Relaxed point defects in GeS (Pnma)

Each is one defect in a periodic cell, named by the atoms that it adds and removes. Nearby atoms may have rearranged, and its site needn't be the most stable one. Unless it was free, the lattice is the bulk crystal's, which may come from another functional.

One interstitial H atom (Ge24HS24, charge +1), loosely relaxed in HSE06:
49
Lattice="0 -3.6045 -8.848 0 -10.8135 0 -10.5729 0 -4.424" pbc="T T T"
S -9.051 -11.721 -11.192
S -8.948 -8.122 -11.173
S -8.959 -4.525 -11.177
H -5.871 -11.694 -11.117
Ge -6.615 -8.091 -10.567
Ge -6.628 -4.52 -10.564
Ge -7.062 -11.714 -10.19
Ge -1.314 -8.154 -9.396
Ge -1.305 -4.547 -9.391
S -6.948 -6.311 -8.965
S -7.02 -9.898 -8.89
S -7.014 -2.721 -8.886
S -3.621 -11.768 -8.804
S -3.641 -8.169 -8.803
S -3.633 -4.555 -8.813
Ge -9.276 -6.326 -8.301
Ge -9.405 -9.914 -8.173
Ge -9.412 -2.741 -8.161
Ge -3.946 -9.979 -7.219
Ge -3.961 -6.366 -7.231
Ge -3.948 -2.76 -7.229
S -8.912 -8.098 -6.688
S -8.921 -4.547 -6.678
S -8.954 -11.73 -6.633
S -1.623 -9.964 -6.581
S -1.63 -6.351 -6.595
S -1.63 -2.747 -6.584
Ge -6.581 -11.717 -6.034
Ge -6.57 -8.106 -6.043
Ge -6.564 -4.502 -6.041
Ge -1.32 -11.76 -4.997
Ge -1.294 -8.147 -5.016
Ge -1.298 -4.552 -5.014
S -6.931 -9.915 -4.467
S -6.898 -6.31 -4.463
S -6.911 -2.711 -4.454
S -3.63 -11.773 -4.375
S -3.6 -8.168 -4.384
S -3.613 -4.562 -4.379
Ge -9.27 -9.997 -3.959
Ge -9.25 -6.252 -3.961
Ge -9.27 -2.723 -3.916
Ge -3.907 -9.978 -2.789
Ge -3.908 -6.365 -2.795
Ge -3.935 -2.774 -2.796
S -1.588 -9.959 -2.144
S -1.6 -6.347 -2.148
S -1.612 -2.749 -2.135
Ge -1.302 -8.143 -0.552

One interstitial H atom (Ge24HS24, charge -1), relaxed in HSE06:
49
Lattice="0 -3.6045 -8.848 0 -10.8135 0 -10.5729 0 -4.424" pbc="T T T"
S -8.913 -11.707 -11.168
S -8.907 -8.109 -11.173
S -8.936 -4.501 -11.156
Ge -6.58 -11.699 -10.514
Ge -6.578 -8.06 -10.513
Ge -6.598 -4.48 -10.497
Ge -1.368 -8.113 -9.382
Ge -1.408 -11.726 -9.268
Ge -1.481 -4.544 -9.08
S -6.901 -9.884 -8.927
S -6.98 -6.29 -8.924
S -6.959 -2.682 -8.93
S -3.753 -11.708 -8.785
S -3.715 -8.136 -8.821
S -3.852 -4.571 -8.808
Ge -9.196 -9.904 -8.306
Ge -9.322 -6.302 -8.306
Ge -9.307 -2.692 -8.311
Ge -4 -9.915 -7.207
Ge -4.01 -6.359 -7.199
Ge -4.029 -2.749 -7.201
S -8.921 -11.698 -6.727
S -1.63 -9.898 -6.738
S -8.94 -8.109 -6.718
S -1.691 -6.302 -6.729
S -8.939 -4.493 -6.729
S -1.727 -2.746 -6.736
Ge -6.601 -11.681 -6.081
Ge -6.606 -8.085 -6.085
Ge -6.604 -4.476 -6.094
Ge -1.319 -4.51 -5.202
Ge -1.294 -8.326 -4.952
Ge -1.29 -11.422 -4.91
S -6.946 -9.891 -4.488
S -6.923 -6.286 -4.503
S -6.95 -2.68 -4.511
S -3.59 -4.528 -4.401
S -3.604 -11.676 -4.32
S -3.608 -8.172 -4.318
H -1.391 -9.879 -4.107
Ge -9.275 -9.907 -3.887
Ge -9.258 -6.307 -3.902
Ge -9.28 -2.705 -3.891
Ge -3.919 -6.327 -2.803
Ge -3.897 -2.73 -2.796
Ge -3.999 -9.931 -2.697
S -1.639 -6.346 -2.101
S -1.639 -2.68 -2.057
S -1.735 -9.977 -1.856

One interstitial H atom (Ge24HS24, atomic moments summing to 0.6 μB), relaxed in HSE06:
49
Lattice="0 -3.6045 -8.848 0 -10.8135 0 -10.5729 0 -4.424" pbc="T T T"
Ge -9.286 -6.32 -12.724
S -8.922 -11.699 -11.158
S -8.923 -8.124 -11.158
S -8.97 -4.504 -11.15
Ge -6.586 -11.715 -10.523
Ge -6.59 -8.054 -10.524
Ge -6.643 -4.486 -10.51
Ge -1.402 -11.708 -9.267
Ge -1.361 -8.101 -9.349
Ge -1.393 -4.528 -9.22
S -6.828 -9.89 -8.929
S -3.734 -8.076 -8.86
S -6.991 -6.288 -8.924
S -6.976 -2.69 -8.932
S -3.768 -11.749 -8.827
S -3.748 -4.543 -8.778
Ge -9.132 -9.902 -8.309
Ge -9.309 -6.331 -8.288
Ge -9.302 -2.678 -8.296
Ge -4.176 -9.907 -7.331
Ge -4.027 -6.339 -7.197
Ge -4.049 -2.731 -7.198
S -1.799 -9.893 -6.783
S -8.903 -11.695 -6.71
S -8.902 -8.117 -6.699
S -8.968 -4.501 -6.734
S -1.692 -6.318 -6.604
S -1.713 -2.706 -6.609
Ge -6.603 -11.698 -6.054
Ge -6.59 -8.089 -6.057
Ge -6.633 -4.477 -6.1
Ge -1.414 -11.492 -5.084
Ge -1.385 -8.306 -5.056
Ge -1.303 -4.504 -5.056
S -6.936 -9.901 -4.472
S -6.92 -6.277 -4.496
S -6.958 -2.697 -4.497
S -3.617 -11.688 -4.312
S -3.618 -8.166 -4.287
S -3.59 -4.522 -4.329
H -1.106 -9.955 -4.244
Ge -9.269 -9.904 -3.888
Ge -9.244 -6.311 -3.902
Ge -3.965 -9.941 -2.677
Ge -3.93 -6.319 -2.744
Ge -3.902 -2.727 -2.737
S -1.642 -6.328 -2.065
S -1.61 -2.674 -2.077
S -1.679 -9.934 -1.941
